Relaxed structures from a DFT study of the etch step *WCl5 + *Cl → WCl6(g) (the W is an adatom, and takes Cl from the terrace) on W(110) with 5.3 Cl per nm² on its terrace

They can include metastable forms and reference structures, such as a clean host or a free molecule. Learned potentials proposed many of the starting structures, and made any amorphous part.

A slab (Cl11W65), relaxed in r2SCAN+rVV10 with the first 32 atoms held:
76
Lattice="10.9511 0 0 -3.6504 10.3248 0 0 0 25" pbc="T T F"
W 0.913 1.291 6
W 3.65 1.291 6
W 6.388 1.291 6
W 9.126 1.291 6
W 0 3.872 6
W 2.738 3.872 6
W 5.475 3.872 6
W 8.213 3.872 6
W -0.913 6.453 6
W 1.825 6.453 6
W 4.563 6.453 6
W 7.301 6.453 6
W -1.825 9.034 6
W 0.913 9.034 6
W 3.65 9.034 6
W 6.388 9.034 6
W 0 0 8.235
W 2.738 0 8.235
W 5.476 0 8.235
W 8.213 0 8.235
W -0.913 2.581 8.235
W 1.825 2.581 8.235
W 4.563 2.581 8.235
W 7.301 2.581 8.235
W -1.825 5.162 8.235
W 0.913 5.162 8.235
W 3.65 5.162 8.235
W 6.388 5.162 8.235
W -2.738 7.744 8.235
W 0 7.744 8.235
W 2.738 7.744 8.235
W 5.475 7.744 8.235
W 2.725 3.838 10.448
W 0.901 1.297 10.525
W 3.652 1.286 10.511
W 6.384 1.291 10.463
W 9.122 1.296 10.462
W -0.009 3.872 10.456
W 5.46 3.865 10.485
W 8.21 3.878 10.45
W -0.912 6.451 10.455
W 1.839 6.459 10.461
W 4.567 6.455 10.465
W 7.29 6.474 10.481
W -1.816 9.044 10.495
W 0.934 9.017 10.492
W 3.656 9.012 10.478
W 6.394 9.052 10.46
W 2.745 0 12.642
W 8.222 0.007 12.581
W 7.261 2.613 12.592
W 3.626 5.12 12.637
W 0.891 5.161 12.565
W 9.095 5.191 12.61
W -2.752 7.793 12.617
W 1.798 2.546 12.693
W 4.558 2.6 12.708
W 9.929 2.665 12.706
W 6.377 5.201 12.702
W 0.051 7.659 12.693
W -3.622 10.32 12.699
W 1.919 10.289 12.682
W 2.828 7.652 12.763
W 5.524 7.774 12.759
Cl 9.435 0.936 14.541
Cl 0.422 9.38 14.503
Cl 5.996 1.678 14.589
Cl 0.42 3.75 14.552
Cl -1.586 6.817 14.583
Cl 1.581 0.832 14.657
W 4.632 6.169 14.848
Cl 3.652 3.863 14.856
Cl 6.698 4.935 15.127
Cl 2.692 7.537 15.233
Cl 5.89 8.14 15.209
Cl 4.479 5.89 17.229

A slab (Cl11W65), relaxed in r2SCAN+rVV10 with the first 32 atoms held:
76
Lattice="10.9511 0 0 -3.6504 10.3248 0 0 0 25" pbc="T T F"
W 0.913 1.291 6
W 3.65 1.291 6
W 6.388 1.291 6
W 9.126 1.291 6
W 0 3.872 6
W 2.738 3.872 6
W 5.475 3.872 6
W 8.213 3.872 6
W -0.913 6.453 6
W 1.825 6.453 6
W 4.563 6.453 6
W 7.301 6.453 6
W -1.825 9.034 6
W 0.913 9.034 6
W 3.65 9.034 6
W 6.388 9.034 6
W 0 0 8.235
W 2.738 0 8.235
W 5.476 0 8.235
W 8.213 0 8.235
W -0.913 2.581 8.235
W 1.825 2.581 8.235
W 4.563 2.581 8.235
W 7.301 2.581 8.235
W -1.825 5.162 8.235
W 0.913 5.162 8.235
W 3.65 5.162 8.235
W 6.388 5.162 8.235
W -2.738 7.744 8.235
W 0 7.744 8.235
W 2.738 7.744 8.235
W 5.475 7.744 8.235
W 0.891 1.269 10.43
W 3.643 1.302 10.454
W 6.386 1.298 10.495
W 9.101 1.304 10.467
W 0.001 3.866 10.486
W 2.744 3.874 10.467
W 5.479 3.877 10.496
W 8.216 3.859 10.486
W -0.897 6.438 10.482
W 7.332 6.437 10.466
W 1.841 6.45 10.506
W 4.561 6.467 10.456
W -1.812 9.012 10.47
W 0.922 9.035 10.476
W 3.637 9.044 10.499
W 6.371 9.034 10.45
W 10.883 0.008 12.54
W 5.348 0.001 12.611
W 1.798 2.534 12.642
W 6.376 5.215 12.613
W 5.576 7.703 12.555
W -0.947 10.291 12.608
W 8.249 0.034 12.737
W 4.5 2.55 12.733
W -0.861 2.615 12.668
W 7.298 2.562 12.714
W -1.719 5.126 12.673
W 1.033 5.138 12.746
W 3.708 5.181 12.748
W 0.054 7.702 12.676
W 2.768 7.77 12.722
W 8.186 7.805 12.68
Cl -1.492 6.833 14.514
Cl 4.496 8.482 14.546
Cl 7.549 4.371 14.559
Cl 1.389 8.744 14.606
Cl -2.463 9.693 14.566
Cl 7.699 1.251 14.81
Cl 0.422 2.341 14.848
W 2.611 3.676 14.842
Cl 4.559 2.227 15.144
Cl 0.969 5.365 15.22
Cl 4.223 5.398 15.187
Cl 2.427 3.28 17.192

A slab (Cl11W65), relaxed in r2SCAN+rVV10 with the first 32 atoms held:
76
Lattice="10.9511 0 0 -3.6504 10.3248 0 0 0 25" pbc="T T F"
W 0.913 1.291 6
W 3.65 1.291 6
W 6.388 1.291 6
W 9.126 1.291 6
W 0 3.872 6
W 2.738 3.872 6
W 5.475 3.872 6
W 8.213 3.872 6
W -0.913 6.453 6
W 1.825 6.453 6
W 4.563 6.453 6
W 7.301 6.453 6
W -1.825 9.034 6
W 0.913 9.034 6
W 3.65 9.034 6
W 6.388 9.034 6
W 0 0 8.235
W 2.738 0 8.235
W 5.476 0 8.235
W 8.213 0 8.235
W -0.913 2.581 8.235
W 1.825 2.581 8.235
W 4.563 2.581 8.235
W 7.301 2.581 8.235
W -1.825 5.162 8.235
W 0.913 5.162 8.235
W 3.65 5.162 8.235
W 6.388 5.162 8.235
W -2.738 7.744 8.235
W 0 7.744 8.235
W 2.738 7.744 8.235
W 5.475 7.744 8.235
W 6.375 1.299 10.442
W 5.469 3.874 10.437
W 3.683 9.053 10.448
W 0.913 1.276 10.524
W 3.641 1.288 10.466
W 9.121 1.3 10.489
W -0.004 3.852 10.484
W 2.715 3.873 10.487
W 8.2 3.881 10.455
W 1.831 6.445 10.467
W -0.888 6.452 10.478
W 4.57 6.463 10.487
W 7.297 6.454 10.466
W -1.81 9.022 10.498
W 0.917 9.022 10.472
W 6.407 9.021 10.489
W 5.496 0.019 12.582
W 8.278 -0.001 12.591
W 4.535 2.591 12.581
W 9.993 2.599 12.625
W -1.82 5.17 12.594
W 6.335 5.165 12.585
W 2.793 7.771 12.639
W 10.899 0.033 12.714
W 1.806 2.546 12.711
W 7.213 2.604 12.702
W 3.607 5.145 12.714
W -2.643 7.681 12.668
W 5.469 7.745 12.716
W -0.796 10.267 12.703
W 0.914 5.12 12.77
W 0.13 7.698 12.765
Cl 6.913 0.84 14.531
Cl 8.582 3.669 14.54
Cl -2.376 9.32 14.514
Cl 3.324 1.714 14.585
Cl 0.16 1.767 14.63
Cl 6.813 6.652 14.568
W 2.102 6.521 14.856
Cl 3.991 8.139 14.864
Cl 3.919 4.942 15.146
Cl 0.574 4.774 15.232
Cl 0.206 7.947 15.231
Cl 2.317 6.764 17.239

A slab (Cl11W65, net moment 0.8 μB), relaxed in r2SCAN+rVV10 with the first 32 atoms held:
76
Lattice="10.9511 0 0 -3.6504 10.3248 0 0 0 25" pbc="T T F"
W 0.913 1.291 6
W 3.65 1.291 6
W 6.388 1.291 6
W 9.126 1.291 6
W 0 3.872 6
W 2.738 3.872 6
W 5.475 3.872 6
W 8.213 3.872 6
W -0.913 6.453 6
W 1.825 6.453 6
W 4.563 6.453 6
W 7.301 6.453 6
W -1.825 9.034 6
W 0.913 9.034 6
W 3.65 9.034 6
W 6.388 9.034 6
W 0 0 8.235
W 2.738 0 8.235
W 5.476 0 8.235
W 8.213 0 8.235
W -0.913 2.581 8.235
W 1.825 2.581 8.235
W 4.563 2.581 8.235
W 7.301 2.581 8.235
W -1.825 5.162 8.235
W 0.913 5.162 8.235
W 3.65 5.162 8.235
W 6.388 5.162 8.235
W -2.738 7.744 8.235
W 0 7.744 8.235
W 2.738 7.744 8.235
W 5.475 7.744 8.235
W 6.374 1.298 10.441
W 5.47 3.874 10.436
W 0.913 1.277 10.523
W 3.641 1.288 10.466
W 9.12 1.3 10.489
W -0.003 3.853 10.486
W 2.715 3.873 10.486
W 8.201 3.881 10.454
W 1.831 6.446 10.468
W -0.888 6.452 10.477
W 4.571 6.463 10.485
W 7.298 6.454 10.465
W -1.81 9.022 10.498
W 0.917 9.021 10.473
W 6.406 9.021 10.489
W 3.682 9.051 10.451
W 5.496 0.015 12.582
W 4.536 2.592 12.579
W 9.992 2.598 12.624
W -1.819 5.173 12.596
W 6.337 5.165 12.585
W 2.792 7.765 12.646
W 4.625 10.323 12.591
W 10.899 0.035 12.712
W 1.806 2.548 12.712
W 7.214 2.604 12.699
W 3.613 5.145 12.708
W -2.64 7.686 12.665
W 5.47 7.744 12.715
W -0.8 10.269 12.704
W 0.913 5.123 12.77
W 0.131 7.702 12.773
Cl 6.91 0.844 14.53
Cl 8.581 3.667 14.539
Cl -2.381 9.321 14.514
Cl 3.325 1.714 14.581
Cl 0.159 1.768 14.63
Cl 6.816 6.652 14.565
W 2.104 6.531 14.886
Cl 3.996 8.148 14.863
Cl 3.923 4.94 15.138
Cl 0.573 4.777 15.221
Cl 0.2 7.962 15.237
Cl 2.323 6.758 17.259

A slab (Cl5W64), relaxed in r2SCAN+rVV10 with the first 32 atoms held:
69
Lattice="10.9511 0 0 -3.6504 10.3248 0 0 0 25" pbc="T T F"
W 0.913 1.291 6
W 3.65 1.291 6
W 6.388 1.291 6
W 9.126 1.291 6
W 0 3.872 6
W 2.738 3.872 6
W 5.475 3.872 6
W 8.213 3.872 6
W -0.913 6.453 6
W 1.825 6.453 6
W 4.563 6.453 6
W 7.301 6.453 6
W -1.825 9.034 6
W 0.913 9.034 6
W 3.65 9.034 6
W 6.388 9.034 6
W 0 0 8.235
W 2.738 0 8.235
W 5.476 0 8.235
W 8.213 0 8.235
W -0.913 2.581 8.235
W 1.825 2.581 8.235
W 4.563 2.581 8.235
W 7.301 2.581 8.235
W -1.825 5.162 8.235
W 0.913 5.162 8.235
W 3.65 5.162 8.235
W 6.388 5.162 8.235
W -2.738 7.744 8.235
W 0 7.744 8.235
W 2.738 7.744 8.235
W 5.475 7.744 8.235
W 0.91 1.281 10.514
W 3.658 1.287 10.472
W 6.386 1.287 10.47
W 9.132 1.289 10.498
W 0.002 3.883 10.46
W 2.743 3.874 10.471
W 5.501 3.872 10.476
W 8.229 3.867 10.494
W 4.568 6.448 10.469
W 7.305 6.432 10.467
W -0.909 6.459 10.467
W 1.824 6.459 10.468
W -1.842 9.038 10.496
W 0.892 9.032 10.475
W 3.649 9.038 10.473
W 6.394 9.025 10.473
W 4.541 2.594 12.63
W 1.813 2.653 12.634
W 0.908 5.162 12.625
W 3.659 5.171 12.623
W 6.342 5.181 12.649
W 0.058 7.722 12.627
W 2.746 7.724 12.622
W 5.474 7.724 12.62
W 8.213 7.733 12.626
W 4.606 10.255 12.628
W 2.826 0.014 12.724
W 7.253 2.542 12.699
W -0.856 2.575 12.694
W -1.785 5.151 12.656
W 1.841 10.3 12.655
W 10.911 0.006 12.752
Cl 6.973 0.763 14.584
Cl 3.104 1.817 14.599
Cl 7.676 4.319 14.563
Cl -2.237 9.21 14.573
Cl 10.38 1.485 14.858

A slab (Cl11W65), relaxed in r2SCAN+rVV10 with the first 32 atoms held:
76
Lattice="10.9511 0 0 -3.6504 10.3248 0 0 0 25" pbc="T T F"
W 0.913 1.291 6
W 3.65 1.291 6
W 6.388 1.291 6
W 9.126 1.291 6
W 0 3.872 6
W 2.738 3.872 6
W 5.475 3.872 6
W 8.213 3.872 6
W -0.913 6.453 6
W 1.825 6.453 6
W 4.563 6.453 6
W 7.301 6.453 6
W -1.825 9.034 6
W 0.913 9.034 6
W 3.65 9.034 6
W 6.388 9.034 6
W 0 0 8.235
W 2.738 0 8.235
W 5.476 0 8.235
W 8.213 0 8.235
W -0.913 2.581 8.235
W 1.825 2.581 8.235
W 4.563 2.581 8.235
W 7.301 2.581 8.235
W -1.825 5.162 8.235
W 0.913 5.162 8.235
W 3.65 5.162 8.235
W 6.388 5.162 8.235
W -2.738 7.744 8.235
W 0 7.744 8.235
W 2.738 7.744 8.235
W 5.475 7.744 8.235
W -0.906 6.442 10.449
W 0.901 1.279 10.454
W 3.65 1.305 10.476
W 6.373 1.31 10.49
W 9.107 1.292 10.477
W 0.002 3.859 10.485
W 2.735 3.872 10.467
W 5.48 3.877 10.497
W 8.203 3.886 10.488
W 7.319 6.447 10.49
W 1.836 6.456 10.482
W 4.581 6.479 10.468
W -1.804 9.027 10.453
W 0.923 9.03 10.464
W 3.638 9.042 10.482
W 6.401 9.028 10.48
W 10.897 0.039 12.602
W 10.047 2.535 12.631
W 9.128 5.147 12.632
W 3.661 5.153 12.635
W 0.022 7.702 12.601
W 5.453 7.801 12.605
W -0.927 10.31 12.573
W 4.632 10.264 12.633
W 1.752 2.556 12.724
W 4.436 2.554 12.741
W 7.229 2.599 12.7
W 0.924 5.14 12.705
W -2.636 7.698 12.679
W 2.738 7.718 12.721
W 1.776 10.313 12.67
W 6.333 5.083 12.76
Cl 7.089 0.822 14.542
Cl 6.798 7.116 14.527
Cl -2.327 9.597 14.534
Cl 8.92 3.548 14.586
Cl 1.229 8.68 14.587
Cl 3.554 6.565 14.836
W 3.031 4.03 14.938
Cl 1.323 2.35 15.13
Cl 0.859 5.273 15.149
Cl 4.268 1.944 15.177
Cl 5.658 4.497 15.18
Cl 3.162 4.296 17.293

A slab (Cl11W65, net moment 0.6 μB), relaxed in r2SCAN+rVV10 with the first 32 atoms held:
76
Lattice="10.9511 0 0 -3.6504 10.3248 0 0 0 25" pbc="T T F"
W 0.913 1.291 6
W 3.65 1.291 6
W 6.388 1.291 6
W 9.126 1.291 6
W 0 3.872 6
W 2.738 3.872 6
W 5.475 3.872 6
W 8.213 3.872 6
W -0.913 6.453 6
W 1.825 6.453 6
W 4.563 6.453 6
W 7.301 6.453 6
W -1.825 9.034 6
W 0.913 9.034 6
W 3.65 9.034 6
W 6.388 9.034 6
W 0 0 8.235
W 2.738 0 8.235
W 5.476 0 8.235
W 8.213 0 8.235
W -0.913 2.581 8.235
W 1.825 2.581 8.235
W 4.563 2.581 8.235
W 7.301 2.581 8.235
W -1.825 5.162 8.235
W 0.913 5.162 8.235
W 3.65 5.162 8.235
W 6.388 5.162 8.235
W -2.738 7.744 8.235
W 0 7.744 8.235
W 2.738 7.744 8.235
W 5.475 7.744 8.235
W 0.919 1.278 10.442
W 3.647 1.287 10.49
W 6.371 1.305 10.474
W 9.117 1.296 10.496
W 0 3.873 10.475
W 2.741 3.869 10.46
W 5.478 3.868 10.495
W 8.191 3.878 10.48
W 4.581 6.447 10.456
W -0.913 6.455 10.483
W 1.834 6.462 10.467
W 7.298 6.451 10.47
W -1.832 9.036 10.473
W 0.913 9.03 10.452
W 3.657 9.029 10.486
W 6.399 9.022 10.47
W 8.173 0.019 12.59
W 1.802 2.552 12.629
W 10.019 2.6 12.606
W -1.819 5.145 12.622
W 3.658 5.209 12.626
W 0.015 7.731 12.622
W 5.527 7.696 12.643
W 1.821 10.296 12.648
W 0.089 0.029 12.663
W 2.789 0.028 12.7
W 4.6 2.581 12.725
W 0.877 5.163 12.657
W 2.676 7.741 12.661
W -2.714 7.785 12.659
W 7.285 2.563 12.78
W 6.471 5.178 12.769
Cl 3.121 3.618 14.467
Cl 5.837 9.416 14.497
Cl 0.302 1.712 14.568
Cl 3.915 6.798 14.574
Cl -0.436 4.817 14.739
Cl -1.417 7.773 14.732
W 5.657 1.435 14.885
Cl 3.291 0.463 15.133
Cl 6.738 5.339 15.083
Cl 2.466 9.454 15.057
Cl 7.879 2.244 15.216
Cl 5.06 2.58 16.794

A slab (Cl11W65, net moment 0.6 μB), relaxed in r2SCAN+rVV10 with the first 32 atoms held:
76
Lattice="10.9511 0 0 -3.6504 10.3248 0 0 0 25" pbc="T T F"
W 0.913 1.291 6
W 3.65 1.291 6
W 6.388 1.291 6
W 9.126 1.291 6
W 0 3.872 6
W 2.738 3.872 6
W 5.475 3.872 6
W 8.213 3.872 6
W -0.913 6.453 6
W 1.825 6.453 6
W 4.563 6.453 6
W 7.301 6.453 6
W -1.825 9.034 6
W 0.913 9.034 6
W 3.65 9.034 6
W 6.388 9.034 6
W 0 0 8.235
W 2.738 0 8.235
W 5.476 0 8.235
W 8.213 0 8.235
W -0.913 2.581 8.235
W 1.825 2.581 8.235
W 4.563 2.581 8.235
W 7.301 2.581 8.235
W -1.825 5.162 8.235
W 0.913 5.162 8.235
W 3.65 5.162 8.235
W 6.388 5.162 8.235
W -2.738 7.744 8.235
W 0 7.744 8.235
W 2.738 7.744 8.235
W 5.475 7.744 8.235
W 6.356 1.301 10.436
W 0.9 1.271 10.457
W 3.639 1.289 10.485
W 9.118 1.291 10.45
W 0.021 3.859 10.465
W 2.745 3.877 10.471
W 5.462 3.89 10.485
W 8.225 3.867 10.483
W -0.893 6.439 10.474
W 1.856 6.435 10.473
W 4.572 6.469 10.474
W 7.301 6.451 10.492
W -1.817 9.029 10.48
W 0.907 9.037 10.482
W 3.639 9.038 10.462
W 6.401 9.02 10.496
W 8.143 0.096 12.559
W 1.803 2.545 12.637
W 7.325 2.562 12.596
W -1.759 5.08 12.626
W 0.029 7.678 12.573
W 7.265 10.308 12.616
W 5.446 0.015 12.661
W 4.567 2.604 12.71
W 0.943 5.126 12.747
W 3.687 5.223 12.749
W 6.39 5.22 12.675
W -2.678 7.698 12.713
W 2.758 7.784 12.665
W 5.465 7.8 12.661
W -0.919 10.293 12.72
W -0.893 2.547 12.755
Cl 7.625 4.127 14.49
Cl 5.688 9.71 14.527
Cl 6.728 6.938 14.586
Cl -1.085 8.397 14.617
Cl 1.929 1.197 14.788
Cl 2.283 9.074 14.772
W 2.674 3.667 14.853
Cl 10.023 2.401 15.082
Cl 4.776 2.481 15.151
Cl 0.757 5.183 15.163
Cl 3.866 5.691 15.181
Cl 2.402 3.353 17.189
